Relaxed structures from a DFT study of gaseous AlH(NEtMe2); name: (ethyldimethylamine)hydridoaluminium

They can include metastable forms and fragments. An ion may have rearranged or come apart. Learned potentials proposed many of the starting structures.

The neutral form of AlH(NEtMe2) (1 Al, 4 C, 12 H and 1 N atoms, singlet), relaxed in ωB97X-D3(BJ):
18
pbc="F F F"
Al 1.53 -0.591 -1.656
H 1.824 -1.806 -0.543
C 1.298 0.813 1.325
C 0.124 -0.105 1.018
N -0.223 -0.135 -0.42
C -1.14 -1.248 -0.703
C -0.828 1.131 -0.863
H 2.197 0.506 0.764
H 1.087 1.867 1.094
H 1.546 0.75 2.395
H 0.391 -1.134 1.297
H -0.769 0.189 1.603
H -2.108 -1.113 -0.19
H -0.678 -2.189 -0.374
H -1.322 -1.301 -1.788
H -0.12 1.958 -0.725
H -1.756 1.343 -0.301
H -1.055 1.065 -1.936

The cation of AlH(NEtMe2) (1 Al, 4 C, 12 H and 1 N atoms, charge +1, doublet), relaxed in ωB97X-D3(BJ):
18
pbc="F F F"
Al 1.522 -0.562 -1.332
H 2.037 -1.919 -0.686
C 1.292 0.813 1.326
C 0.093 -0.078 1.03
N -0.216 -0.143 -0.44
C -1.167 -1.261 -0.708
C -0.811 1.136 -0.923
H 2.218 0.46 0.826
H 1.128 1.865 1.055
H 1.52 0.779 2.401
H 0.295 -1.108 1.359
H -0.809 0.272 1.557
H -2.105 -1.094 -0.157
H -0.722 -2.212 -0.383
H -1.391 -1.306 -1.784
H -0.114 1.967 -0.759
H -1.75 1.334 -0.384
H -1.02 1.058 -1.999

The anion of AlH(NEtMe2) (1 Al, 4 C, 12 H and 1 N atoms, charge -1, doublet), relaxed in ωB97X-D3(BJ):
18
pbc="F F F"
Al -2.121 -0.645 -2.755
H -0.495 -1.121 -2.858
C 1.874 -0.104 -0.7
C 0.702 0.719 -0.179
N 0.032 0.111 0.975
C -0.928 1.042 1.544
C -0.636 -1.137 0.626
H 1.53 -1.023 -1.198
H 2.426 0.476 -1.457
H 2.564 -0.365 0.12
H 1.07 1.707 0.149
H -0.017 0.898 -1.009
H -1.735 1.316 0.829
H -0.416 1.968 1.855
H -1.399 0.595 2.436
H -1.081 -1.58 1.532
H -1.449 -0.999 -0.12
H 0.079 -1.858 0.209
